Relaxed point defects in Sc2GeS4 (Pnma)

Each is one defect in a periodic cell, named by the atoms that it adds and removes. Nearby atoms may have rearranged, and its site needn't be the most stable one. Unless it was free, the lattice is the bulk crystal's, which may come from another functional.

V in place of one Sc atom (Ge12S48Sc23V, charge +1, atomic moments summing to 1 μB), loosely relaxed in HSE06:
84
Lattice="0 -11.1556 0 -11.8687 0 0 0 0 -13.4515" pbc="T T T"
S -4.454 -8.4 -12.963
S -4.46 -0.936 -12.961
S -4.49 -4.664 -12.935
S -0.896 -8.47 -12.459
S -0.963 -4.655 -12.445
S -0.963 -0.814 -12.44
Sc -6.882 -8.403 -12.314
Sc -6.877 -0.931 -12.315
Sc -6.941 -4.658 -12.248
V -11.19 -10.259 -12.027
Sc -10.993 -6.482 -11.853
Sc -11.016 -2.815 -11.87
S -9.497 -8.612 -11.43
S -9.521 -0.687 -11.426
S -9.419 -4.636 -11.28
Ge -2.409 -9.873 -11.065
Ge -2.489 -6.083 -11.046
Ge -2.507 -2.385 -10.932
S -6.55 -10.244 -10.493
S -6.413 -6.538 -10.455
S -6.413 -2.783 -10.447
S -0.397 -10.19 -9.804
S -0.494 -6.463 -9.713
S -0.478 -2.73 -9.699
Ge -8.793 -10.203 -9.623
S -3.443 -8.465 -8.972
S -3.386 -4.668 -9.032
S -3.425 -0.943 -8.984
Ge -8.205 -6.527 -8.874
Ge -8.207 -2.792 -8.868
Sc -5.181 -10.25 -8.315
Sc -4.982 -6.575 -8.304
Sc -5.004 -2.808 -8.274
Sc -0.938 -8.347 -7.925
Sc -0.93 -4.633 -7.894
Sc -0.928 -0.914 -7.901
S -6.855 -8.281 -7.691
S -6.892 -4.666 -7.677
S -6.835 -1.061 -7.674
S -10.391 -8.347 -7.197
S -10.388 -4.644 -7.157
S -10.385 -0.941 -7.189
S -1.395 -10.207 -6.326
S -1.435 -6.503 -6.31
S -1.425 -2.768 -6.296
S -4.946 -10.244 -5.73
S -4.91 -6.502 -5.683
S -4.897 -2.861 -5.663
Sc -10.834 -10.224 -5.595
Sc -10.881 -6.511 -5.557
Sc -10.872 -2.784 -5.551
Sc -6.821 -8.381 -5.114
Sc -6.808 -0.933 -5.106
Sc -6.841 -4.658 -5.039
S -8.408 -10.237 -4.478
S -8.435 -6.536 -4.453
S -8.425 -2.777 -4.46
Ge -3.571 -8.392 -4.401
Ge -3.563 -4.7 -4.389
Ge -3.533 -1.023 -4.339
S -11.38 -8.401 -3.766
S -11.415 -4.662 -3.758
S -11.388 -0.919 -3.766
S -5.445 -8.381 -2.944
S -5.447 -4.674 -2.914
S -5.441 -0.965 -2.938
Ge -9.469 -8.362 -2.354
Ge -9.469 -1.022 -2.373
Ge -9.537 -4.703 -2.3
S -2.466 -10.254 -2.239
S -2.488 -6.54 -2.196
S -2.501 -2.792 -2.223
Sc -0.894 -8.395 -1.618
Sc -0.927 -4.671 -1.592
Sc -0.891 -0.955 -1.601
Sc -4.898 -10.247 -1.165
Sc -4.921 -6.525 -1.123
Sc -4.924 -2.812 -1.122
S -10.895 -10.267 -0.952
S -10.872 -6.54 -1.016
S -10.884 -2.813 -1.01
S -7.328 -10.246 -0.487
S -7.362 -6.523 -0.427
S -7.364 -2.801 -0.43

V in place of one Sc atom (Ge12S48Sc23V, atomic moments summing to 1.8 μB), relaxed in HSE06:
84
Lattice="0 -11.1556 0 -11.8687 0 0 0 0 -13.4515" pbc="T T T"
S -4.468 -8.381 -12.994
S -4.494 -4.654 -12.965
S -4.472 -0.93 -12.994
S -0.943 -8.422 -12.455
S -0.99 -4.628 -12.414
S -0.975 -0.864 -12.445
Sc -6.885 -8.388 -12.311
Sc -6.933 -4.655 -12.266
Sc -6.888 -0.919 -12.312
V -11.102 -10.225 -11.951
Sc -10.956 -2.784 -11.853
Sc -10.97 -6.515 -11.85
S -9.439 -8.536 -11.362
S -9.44 -0.761 -11.366
S -9.406 -4.652 -11.295
Ge -2.307 -10.119 -11.163
Ge -2.358 -2.658 -11.066
Ge -2.404 -6.323 -11.029
S -6.502 -10.232 -10.504
S -6.393 -6.526 -10.466
S -6.396 -2.784 -10.467
S -0.372 -10.207 -9.754
S -0.449 -6.488 -9.682
S -0.433 -2.762 -9.682
Ge -8.733 -10.228 -9.594
S -3.38 -4.672 -9.02
S -3.425 -0.914 -8.96
S -3.433 -8.42 -8.938
Ge -8.184 -6.531 -8.892
Ge -8.183 -2.777 -8.889
Sc -5.122 -10.241 -8.337
Sc -4.97 -6.56 -8.302
Sc -4.967 -2.778 -8.311
Sc -0.962 -8.364 -7.901
Sc -0.952 -4.641 -7.879
Sc -0.957 -0.913 -7.899
S -6.854 -8.275 -7.693
S -6.882 -4.653 -7.699
S -6.839 -1.042 -7.692
S -10.409 -8.355 -7.174
S -10.407 -4.646 -7.15
S -10.406 -0.934 -7.173
S -1.414 -10.218 -6.294
S -1.439 -6.506 -6.285
S -1.437 -2.774 -6.285
S -4.963 -10.235 -5.731
S -4.916 -6.485 -5.683
S -4.91 -2.837 -5.686
Sc -10.854 -10.223 -5.568
Sc -10.886 -6.512 -5.548
Sc -10.882 -2.78 -5.549
Sc -6.859 -8.358 -5.118
Sc -6.851 -4.645 -5.076
Sc -6.856 -0.932 -5.12
S -8.422 -10.225 -4.489
S -8.44 -6.5 -4.469
S -8.437 -2.791 -4.472
Ge -3.597 -8.372 -4.419
Ge -3.58 -4.668 -4.404
Ge -3.596 -0.964 -4.413
S -11.402 -8.385 -3.746
S -11.428 -4.652 -3.749
S -11.404 -0.919 -3.748
S -5.468 -8.365 -2.962
S -5.469 -0.949 -2.961
S -5.465 -4.657 -2.937
S -2.498 -10.232 -2.253
Ge -9.535 -8.394 -2.271
Ge -9.533 -4.681 -2.323
Ge -9.531 -0.959 -2.28
S -2.497 -6.517 -2.205
S -2.502 -2.788 -2.21
Sc -0.932 -8.383 -1.598
Sc -0.939 -4.652 -1.576
Sc -0.933 -0.927 -1.6
Sc -4.923 -10.233 -1.178
Sc -4.936 -6.51 -1.143
Sc -4.94 -2.802 -1.143
S -10.898 -10.243 -0.958
S -10.894 -6.525 -1
S -10.897 -2.79 -1
S -7.344 -10.231 -0.49
S -7.369 -6.515 -0.444
S -7.372 -2.794 -0.442

V in place of one Sc atom (Ge12S48Sc23V, charge -1, atomic moments summing to 2.6 μB), loosely relaxed in HSE06:
84
Lattice="0 -11.1556 0 -11.8687 0 0 0 0 -13.4515" pbc="T T T"
S -4.493 -8.368 -12.984
S -4.505 -4.653 -12.967
S -4.504 -0.932 -12.957
S -0.993 -8.353 -12.481
S -0.983 -4.659 -12.459
S -1.048 -0.891 -12.399
Sc -6.929 -8.382 -12.309
Sc -6.966 -4.652 -12.281
Sc -6.943 -0.922 -12.295
V -11.142 -10.212 -11.971
Sc -10.995 -6.506 -11.893
Sc -11.029 -2.756 -11.852
S -9.399 -8.446 -11.372
S -9.417 -0.844 -11.364
S -9.427 -4.63 -11.314
Ge -2.3 -10 -11.095
Ge -2.39 -6.235 -11.103
Ge -2.512 -2.452 -10.961
S -6.567 -10.229 -10.505
S -6.396 -6.515 -10.497
S -6.394 -2.792 -10.48
Ge -8.873 -10.216 -9.7
S -0.399 -10.185 -9.689
S -0.475 -6.487 -9.698
S -0.507 -2.751 -9.679
Ge -8.236 -6.532 -8.979
S -3.412 -4.681 -8.975
S -3.452 -0.942 -8.974
S -3.473 -8.447 -8.913
Ge -8.214 -2.771 -8.945
Sc -5.21 -10.226 -8.32
Sc -5.002 -6.565 -8.319
Sc -5.013 -2.826 -8.28
Sc -0.987 -8.386 -7.902
Sc -0.971 -4.648 -7.891
Sc -0.975 -0.911 -7.895
S -6.904 -8.246 -7.72
S -6.929 -4.676 -7.73
S -6.851 -1.063 -7.69
S -10.42 -8.382 -7.191
S -10.415 -4.671 -7.184
S -10.416 -0.953 -7.193
S -1.421 -10.234 -6.263
S -1.446 -6.516 -6.282
S -1.431 -2.791 -6.275
S -5.009 -10.174 -5.755
S -4.902 -6.476 -5.686
S -4.926 -2.883 -5.696
Sc -10.861 -10.254 -5.582
Sc -10.893 -6.538 -5.578
Sc -10.871 -2.807 -5.572
Sc -6.794 -8.366 -5.164
Sc -6.826 -4.606 -5.112
Sc -6.706 -0.926 -5.135
S -8.404 -10.223 -4.471
S -8.439 -6.489 -4.478
S -8.399 -2.748 -4.514
Ge -3.553 -8.235 -4.368
Ge -3.594 -4.587 -4.448
Ge -3.247 -0.898 -3.989
S -11.361 -8.435 -3.786
S -11.37 -4.7 -3.772
S -11.414 -0.987 -3.768
S -5.454 -8.356 -2.953
S -5.456 -4.642 -2.941
S -5.378 -0.932 -2.927
Ge -9.394 -8.74 -2.44
Ge -9.408 -5.022 -2.436
Ge -9.506 -1.188 -2.346
S -2.484 -10.302 -2.217
S -2.47 -6.578 -2.226
S -2.485 -2.754 -2.216
Sc -0.82 -8.414 -1.597
Sc -0.863 -4.708 -1.597
Sc -0.816 -0.962 -1.49
Sc -4.939 -10.23 -1.136
Sc -4.933 -6.507 -1.146
Sc -4.952 -2.794 -1.121
S -10.844 -10.286 -1.032
S -10.885 -6.546 -1.044
S -10.912 -2.811 -0.99
S -7.359 -10.233 -0.503
S -7.37 -6.508 -0.476
S -7.377 -2.793 -0.463

V in place of one Sc atom (Ge12S48Sc23V, charge -4), relaxed in HSE06:
84
Lattice="0 -11.1556 0 -11.8687 0 0 0 0 -13.4515" pbc="T T T"
S -4.481 -8.327 -12.995
S -4.515 -4.613 -12.973
S -4.519 -0.887 -12.967
S -0.799 -8.467 -12.615
S -0.996 -4.56 -12.486
S -1.097 -1.153 -12.472
Sc -6.919 -8.326 -12.296
Sc -6.968 -4.61 -12.286
Sc -6.928 -0.878 -12.299
V -11.389 -10.537 -12.215
Sc -11.2 -6.434 -11.877
Sc -11.039 -2.734 -11.929
S -9.477 -0.747 -11.534
S -9.458 -4.674 -11.371
Ge -2.346 -9.687 -11.161
S -9.334 -8.253 -11.178
Ge -2.296 -2.872 -11.125
S -6.62 -10.204 -10.505
S -6.404 -6.465 -10.537
S -6.422 -2.742 -10.471
Ge -2.928 -7.319 -10.368
Ge -9.041 -10.262 -9.781
S -0.39 -10.221 -9.777
S -0.706 -6.549 -9.684
S -0.422 -2.814 -9.655
Ge -8.411 -6.733 -9.268
Ge -8.192 -2.827 -8.879
S -3.528 -0.811 -8.781
S -3.431 -4.511 -8.605
Sc -5.004 -6.414 -8.384
Sc -5.304 -10.237 -8.288
S -3.49 -8.397 -8.288
Sc -5.022 -2.709 -8.197
Sc -0.863 -8.428 -7.929
Sc -0.971 -4.667 -7.856
Sc -1.016 -0.902 -7.95
S -6.945 -8.198 -7.804
S -6.896 -4.547 -7.708
S -6.924 -0.987 -7.612
S -10.326 -8.385 -7.193
S -10.39 -4.655 -7.195
S -10.419 -0.945 -7.238
S -1.35 -10.244 -6.259
S -1.338 -6.558 -6.25
S -1.382 -2.765 -6.257
S -5.033 -10.078 -5.738
S -4.927 -6.432 -5.711
Sc -10.823 -10.271 -5.6
Sc -10.817 -6.518 -5.587
Sc -10.841 -2.777 -5.597
S -4.878 -2.791 -5.606
Sc -6.825 -8.257 -5.265
Sc -6.786 -4.552 -5.149
Sc -6.648 -0.898 -5.091
S -8.362 -2.701 -4.559
S -8.367 -10.167 -4.499
Ge -3.675 -8.276 -4.538
S -8.384 -6.413 -4.528
Ge -3.558 -4.507 -4.381
S -11.257 -8.416 -3.805
S -11.354 -4.665 -3.787
S -11.371 -0.96 -3.807
Ge -3.092 -0.915 -3.849
S -5.46 -8.309 -2.973
S -5.437 -4.597 -2.927
S -5.315 -0.878 -2.905
Ge -9.244 -8.743 -2.512
Ge -9.477 -1.055 -2.386
Ge -9.471 -4.847 -2.348
S -2.418 -6.503 -2.169
S -2.478 -2.711 -2.208
S -2.43 -10.276 -2.137
Sc -0.76 -8.371 -1.664
Sc -0.831 -4.64 -1.571
Sc -0.653 -0.855 -1.376
Sc -4.891 -6.46 -1.161
S -10.747 -10.291 -1.076
Sc -4.911 -10.187 -1.143
S -10.759 -2.804 -1.071
Sc -4.939 -2.75 -1.107
S -10.887 -6.457 -1.008
S -7.339 -10.168 -0.501
S -7.335 -6.478 -0.485
S -7.367 -2.751 -0.464

V in place of one Sc atom (Ge12S48Sc23V, charge -2, atomic moments summing to 2 μB), relaxed in HSE06:
84
Lattice="0 -11.1556 0 -11.8687 0 0 0 0 -13.4515" pbc="T T T"
S -4.497 -8.352 -12.988
S -4.514 -4.633 -12.961
S -4.502 -0.906 -12.978
S -0.998 -8.364 -12.47
S -1.001 -4.667 -12.428
S -1.066 -0.885 -12.417
Sc -6.928 -8.368 -12.304
Sc -6.968 -4.639 -12.272
Sc -6.937 -0.915 -12.304
V -11.152 -10.218 -11.975
Sc -11.02 -6.508 -11.895
Sc -11.056 -2.753 -11.862
S -9.408 -8.449 -11.358
S -9.424 -0.838 -11.371
S -9.445 -4.625 -11.338
Ge -2.287 -10.038 -11.124
Ge -2.404 -6.248 -11.064
Ge -2.509 -2.458 -10.95
S -6.558 -10.226 -10.516
S -6.391 -6.509 -10.49
S -6.393 -2.789 -10.486
Ge -8.858 -10.226 -9.703
S -0.405 -10.2 -9.684
S -0.479 -6.498 -9.678
S -0.511 -2.755 -9.667
Ge -8.222 -6.545 -8.98
Ge -8.217 -2.769 -8.956
S -3.492 -8.444 -8.855
S -3.421 -4.689 -8.949
S -3.454 -0.96 -8.937
Sc -5.209 -10.249 -8.33
Sc -5.025 -6.571 -8.259
Sc -5.035 -2.836 -8.26
Sc -1 -8.393 -7.894
Sc -0.983 -4.658 -7.876
Sc -0.969 -0.919 -7.884
S -6.907 -8.287 -7.713
S -6.928 -4.673 -7.717
S -6.879 -1.07 -7.706
S -10.433 -8.386 -7.184
S -10.426 -4.68 -7.178
S -10.415 -0.965 -7.177
S -1.423 -10.241 -6.253
S -1.437 -6.522 -6.263
S -1.424 -2.796 -6.259
S -4.992 -10.244 -5.744
S -4.908 -6.48 -5.666
S -4.898 -2.806 -5.675
Sc -10.849 -10.257 -5.574
Sc -10.881 -6.543 -5.565
Sc -10.857 -2.822 -5.555
Sc -6.745 -8.337 -5.156
Sc -6.747 -4.617 -5.125
Sc -6.781 -0.937 -5.139
S -8.393 -2.801 -4.557
S -8.399 -10.199 -4.517
S -8.408 -6.482 -4.52
Ge -3.444 -7.976 -4.26
Ge -3.454 -4.296 -4.273
Ge -3.49 -0.541 -4.304
S -11.369 -8.442 -3.78
S -11.367 -4.715 -3.762
S -11.402 -0.989 -3.768
S -5.42 -8.316 -2.949
S -5.418 -4.604 -2.926
S -5.426 -0.887 -2.947
Ge -9.384 -5.039 -2.463
Ge -9.418 -8.733 -2.424
Ge -9.528 -1.16 -2.308
S -2.475 -10.283 -2.185
S -2.47 -6.577 -2.186
S -2.485 -2.871 -2.175
Sc -0.816 -8.445 -1.573
Sc -0.871 -0.995 -1.552
Sc -0.819 -4.718 -1.549
Sc -4.935 -10.203 -1.161
Sc -4.944 -6.489 -1.137
Sc -4.946 -2.775 -1.132
S -10.847 -10.319 -1.027
S -10.862 -6.576 -1.031
S -10.917 -2.801 -0.978
S -7.363 -10.216 -0.493
S -7.373 -6.495 -0.464
S -7.375 -2.782 -0.457

Fe in place of one Ge atom (FeGe11S48Sc24, atomic moments summing to 3.7 μB), relaxed in r2SCAN:
84
Lattice="0 -11.1556 0 -11.8687 0 0 0 0 -13.4515" pbc="T T T"
S -4.507 -8.416 -12.914
S -4.49 -4.697 -12.946
S -4.49 -0.971 -12.923
S -0.997 -8.31 -12.473
S -1.003 -4.629 -12.49
S -0.991 -0.889 -12.479
Sc -6.938 -4.72 -12.277
Sc -6.953 -8.457 -12.215
Sc -6.922 -0.978 -12.241
Sc -11.055 -10.157 -11.887
Sc -11.027 -6.455 -11.905
Sc -11.077 -2.786 -11.928
S -9.404 -4.598 -11.252
S -9.434 -8.313 -11.201
S -9.475 -0.919 -11.235
Ge -2.501 -2.349 -11.055
Ge -2.519 -9.788 -11.028
Ge -2.459 -6.106 -11.037
S -6.455 -6.592 -10.467
S -6.384 -2.896 -10.475
S -6.735 -10.369 -10.357
S -0.522 -10.116 -9.709
S -0.482 -6.414 -9.703
S -0.503 -2.696 -9.718
Ge -8.339 -3.254 -9.173
Ge -8.453 -7.016 -9.136
Fe -8.574 -0.449 -9.093
S -3.481 -8.423 -8.968
S -3.426 -4.681 -8.966
S -3.451 -0.93 -9.003
Sc -5.234 -10.249 -8.347
Sc -5.1 -6.531 -8.296
Sc -5.031 -2.831 -8.255
Sc -1.008 -0.847 -7.963
Sc -1.005 -8.291 -7.907
Sc -0.97 -4.574 -7.918
S -6.899 -8.326 -7.686
S -6.847 -4.637 -7.679
S -6.824 -1.03 -7.603
S -10.299 -0.813 -7.381
S -10.41 -8.285 -7.243
S -10.382 -4.592 -7.244
S -1.385 -10.177 -6.293
S -1.414 -6.429 -6.284
S -1.357 -2.687 -6.301
S -4.91 -10.219 -5.717
S -4.884 -6.527 -5.676
Sc -10.817 -10.139 -5.631
Sc -10.845 -6.438 -5.597
S -4.829 -2.825 -5.637
Sc -10.792 -2.733 -5.643
Sc -6.8 -8.359 -5.12
Sc -6.783 -4.641 -5.103
Sc -6.744 -0.907 -5.066
S -8.407 -10.231 -4.505
S -8.404 -6.491 -4.511
S -8.39 -2.764 -4.513
Ge -3.574 -8.53 -4.371
Ge -3.534 -4.826 -4.327
Ge -3.481 -1.132 -4.301
S -11.364 -0.875 -3.855
S -11.382 -8.32 -3.819
S -11.378 -4.569 -3.827
S -5.453 -8.418 -2.917
S -5.447 -4.701 -2.909
S -5.41 -0.975 -2.902
Ge -9.491 -8.276 -2.368
Ge -9.484 -4.564 -2.383
Ge -9.46 -0.829 -2.429
S -2.472 -10.209 -2.186
S -2.484 -6.487 -2.189
S -2.48 -2.749 -2.222
Sc -0.88 -8.35 -1.609
Sc -0.875 -4.629 -1.625
Sc -0.851 -0.899 -1.614
Sc -4.926 -10.263 -1.102
Sc -4.941 -6.562 -1.11
S -10.838 -6.482 -1.06
S -10.85 -2.768 -1.063
Sc -4.937 -2.839 -1.108
S -10.835 -10.197 -1.044
S -7.363 -10.289 -0.432
S -7.375 -6.595 -0.424
S -7.37 -2.834 -0.43

Fe in place of one Ge atom (FeGe11S48Sc24, charge +2, atomic moments summing to 3.8 μB), relaxed in r2SCAN:
84
Lattice="0 -11.1556 0 -11.8687 0 0 0 0 -13.4515" pbc="T T T"
S -4.47 -0.897 -13.054
S -4.475 -8.324 -13.042
S -4.489 -4.602 -13.005
S -0.954 -8.427 -12.403
S -0.956 -4.715 -12.36
S -0.974 -0.969 -12.423
Sc -6.889 -0.892 -12.355
Sc -6.899 -8.299 -12.319
Sc -6.913 -4.594 -12.304
Sc -10.959 -10.288 -11.781
Sc -10.926 -6.587 -11.786
Sc -10.98 -2.856 -11.817
Ge -2.326 -10.428 -11.162
S -9.352 -4.7 -11.192
S -9.325 -0.977 -11.158
S -9.298 -8.525 -10.952
Ge -2.364 -6.762 -11.037
Ge -2.368 -3.017 -11.044
S -6.23 -10.144 -10.614
S -6.395 -6.424 -10.516
S -6.447 -2.684 -10.515
S -0.482 -10.311 -9.653
S -0.443 -6.583 -9.639
S -0.462 -2.848 -9.633
Fe -7.991 -9.811 -9.226
Ge -8.438 -2.326 -9.193
Ge -8.301 -6.157 -9.089
S -3.412 -8.321 -8.973
S -3.438 -4.619 -8.999
S -3.467 -0.916 -8.956
Sc -4.987 -10.185 -8.387
Sc -5.05 -2.794 -8.412
Sc -5.04 -6.481 -8.337
Sc -0.976 -8.428 -7.858
S -7.23 -0.547 -7.893
S -6.976 -8.292 -7.8
Sc -1.012 -4.705 -7.845
Sc -1.036 -0.993 -7.836
S -6.856 -4.599 -7.74
S -10.406 -8.439 -7.177
S -10.448 -4.699 -7.17
S -10.477 -0.992 -7.148
S -1.485 -10.271 -6.234
S -1.449 -6.577 -6.224
S -1.483 -2.86 -6.209
S -5.106 -2.561 -5.867
S -5.011 -10.192 -5.796
S -4.995 -6.592 -5.762
Sc -10.917 -10.273 -5.532
Sc -10.875 -6.565 -5.549
Sc -10.9 -2.856 -5.525
Sc -6.731 -4.586 -5.163
Sc -7.002 -0.883 -5.192
Sc -6.921 -8.321 -5.139
Ge -3.711 -8.324 -4.569
Ge -3.78 -0.903 -4.601
S -8.413 -6.406 -4.478
S -8.432 -2.807 -4.491
S -8.496 -10.164 -4.444
Ge -3.147 -4.663 -3.901
S -11.413 -8.417 -3.736
S -11.405 -4.732 -3.726
S -11.419 -0.993 -3.736
S -5.497 -8.325 -3.002
S -5.369 -4.608 -2.993
S -5.542 -0.899 -3.029
Ge -9.409 -4.912 -2.434
Ge -9.5 -8.605 -2.307
Ge -9.529 -1.113 -2.283
S -2.486 -10.229 -2.204
S -2.479 -6.437 -2.225
S -2.472 -2.891 -2.214
Sc -0.902 -8.407 -1.584
Sc -0.923 -0.926 -1.59
Sc -0.767 -4.666 -1.461
Sc -4.931 -10.191 -1.222
Sc -4.958 -6.452 -1.174
Sc -4.959 -2.758 -1.195
S -10.866 -10.263 -0.958
S -10.882 -2.778 -0.95
S -10.853 -6.573 -0.946
S -7.381 -10.168 -0.476
S -7.398 -6.463 -0.471
S -7.39 -2.747 -0.49

Fe in place of one Ge atom (FeGe11S48Sc24, charge +4), relaxed in r2SCAN:
84
Lattice="0 -11.1556 0 -11.8687 0 0 0 0 -13.4515" pbc="T T T"
S -4.489 -8.366 -12.924
S -4.462 -4.644 -12.912
S -4.549 -0.946 -12.83
S -1.002 -4.571 -12.45
Sc -6.945 -8.338 -12.41
S -1.062 -8.301 -12.446
S -0.971 -0.876 -12.412
Sc -7.007 -1.004 -12.263
Sc -6.892 -4.7 -12.249
Sc -11.107 -6.43 -11.941
Sc -11.031 -2.74 -11.875
Sc -11.085 -10.146 -11.847
S -9.431 -8.242 -11.442
Ge -2.389 -6.195 -11.129
Ge -2.532 -9.799 -10.974
S -9.36 -4.631 -11.047
Ge -2.458 -2.412 -11.026
S -9.447 -0.877 -10.942
S -6.54 -6.69 -10.452
S -6.404 -2.858 -10.453
S -6.515 -10.205 -10.4
S -0.531 -10.092 -9.67
S -0.479 -6.427 -9.69
S -0.487 -2.681 -9.681
Ge -8.772 -6.862 -9.525
Ge -8.297 -3.238 -9.11
S -3.393 -4.646 -9.015
S -3.466 -0.976 -8.995
S -7.842 -9.758 -8.858
S -3.554 -8.452 -8.875
Fe -8.62 -0.685 -8.841
Sc -5.009 -6.403 -8.469
Sc -5.137 -10.406 -8.28
Sc -5.025 -2.89 -8.21
Sc -1.063 -0.839 -7.957
Sc -0.982 -8.267 -7.864
Sc -0.955 -4.556 -7.894
S -6.928 -4.702 -7.767
S -6.863 -1.197 -7.585
S -10.239 -0.793 -7.383
S -10.359 -4.555 -7.263
S -10.36 -8.27 -7.194
S -1.383 -10.179 -6.271
S -1.424 -6.398 -6.26
S -1.335 -2.653 -6.276
S -5.218 -6.731 -5.93
S -5.173 -10.041 -5.786
S -4.856 -2.819 -5.67
Sc -10.836 -10.084 -5.559
Sc -10.84 -6.41 -5.581
Sc -10.789 -2.745 -5.603
Sc -6.663 -4.622 -5.188
Sc -6.598 -0.954 -5.024
Sc -6.918 -8.336 -4.79
Ge -3.718 -8.326 -4.695
S -8.43 -10.332 -4.468
S -8.356 -2.782 -4.489
S -8.431 -6.354 -4.406
Ge -3.283 -4.479 -4.016
Ge -3.145 -0.848 -3.881
S -11.383 -8.277 -3.784
S -11.316 -4.534 -3.826
S -11.341 -0.86 -3.837
S -5.366 -8.364 -2.905
S -5.381 -4.646 -2.923
S -5.328 -0.908 -2.858
Ge -9.208 -4.409 -2.68
Ge -9.352 -0.652 -2.527
Ge -9.533 -8.182 -2.277
S -2.416 -6.359 -2.186
S -2.462 -2.741 -2.239
S -2.443 -10.319 -2.114
Sc -0.905 -8.311 -1.618
Sc -0.677 -4.611 -1.562
Sc -0.669 -0.905 -1.497
Sc -4.86 -6.483 -1.123
Sc -4.957 -2.793 -1.071
Sc -4.916 -10.257 -1.049
S -10.815 -10.145 -1
S -10.87 -6.524 -1.024
S -10.809 -2.748 -0.965
S -7.335 -6.469 -0.51
S -7.381 -10.291 -0.44
S -7.398 -2.837 -0.408

Fe in place of one Ge atom (FeGe11S48Sc24, charge -2, atomic moments summing to 2.3 μB), loosely relaxed in r2SCAN:
84
Lattice="0 -11.1556 0 -11.8687 0 0 0 0 -13.4515" pbc="T T T"
S -4.492 -8.366 -13
S -4.513 -4.653 -12.982
S -4.497 -0.939 -12.994
S -0.979 -4.658 -12.452
S -1.002 -8.351 -12.439
S -1.017 -0.884 -12.417
Sc -6.939 -8.39 -12.285
Sc -6.961 -4.651 -12.306
Sc -6.946 -0.914 -12.284
Sc -10.97 -6.49 -11.892
Sc -11.015 -2.762 -11.884
Sc -10.945 -10.212 -11.824
S -9.41 -4.619 -11.327
S -9.378 -8.349 -11.215
S -9.39 -0.926 -11.216
Ge -2.373 -10.024 -11.102
Ge -2.357 -6.351 -11.079
Ge -2.46 -2.516 -10.963
S -6.316 -10.227 -10.595
S -6.39 -6.51 -10.514
S -6.392 -2.794 -10.512
S -0.476 -10.192 -9.672
S -0.45 -6.476 -9.675
S -0.478 -2.763 -9.668
Ge -8.275 -6.596 -9.081
Ge -8.283 -2.728 -9.085
S -3.438 -8.364 -8.923
S -3.453 -4.662 -8.902
S -3.431 -0.993 -8.941
Fe -7.834 -10.239 -8.824
Sc -5.107 -10.244 -8.414
Sc -5.066 -6.53 -8.303
Sc -5.085 -2.823 -8.288
Sc -1.001 -8.355 -7.892
Sc -0.995 -4.639 -7.879
Sc -0.989 -0.92 -7.888
S -6.97 -8.319 -7.726
S -6.919 -4.661 -7.729
S -6.971 -1 -7.724
S -10.418 -8.386 -7.213
S -10.429 -4.645 -7.193
S -10.411 -0.91 -7.217
S -1.438 -10.218 -6.265
S -1.43 -6.504 -6.259
S -1.426 -2.774 -6.255
S -4.952 -10.242 -5.755
S -4.91 -6.531 -5.7
S -4.91 -2.8 -5.695
Sc -10.87 -10.229 -5.577
Sc -10.865 -6.519 -5.587
Sc -10.863 -2.777 -5.582
Sc -6.805 -4.649 -5.164
Sc -6.844 -8.372 -5.142
Sc -6.845 -0.938 -5.143
S -8.429 -10.236 -4.536
S -8.423 -6.493 -4.533
S -8.421 -2.814 -4.541
Ge -3.614 -8.385 -4.416
Ge -3.607 -0.92 -4.4
Ge -3.567 -4.662 -4.335
S -11.417 -8.386 -3.779
S -11.407 -4.662 -3.793
S -11.428 -0.937 -3.776
S -5.485 -8.381 -2.96
S -5.486 -0.935 -2.958
S -5.48 -4.659 -2.945
Ge -9.489 -4.729 -2.414
Ge -9.539 -8.443 -2.316
Ge -9.55 -0.991 -2.327
S -2.497 -10.252 -2.174
S -2.49 -6.517 -2.194
S -2.493 -2.826 -2.189
Sc -0.915 -8.388 -1.585
Sc -0.881 -4.672 -1.567
Sc -0.918 -0.961 -1.56
Sc -4.948 -10.233 -1.151
Sc -4.947 -6.514 -1.147
Sc -4.946 -2.796 -1.145
S -10.872 -10.253 -0.997
S -10.856 -6.558 -1.037
S -10.877 -2.795 -1.022
S -7.387 -10.231 -0.487
S -7.379 -6.522 -0.477
S -7.377 -2.783 -0.475
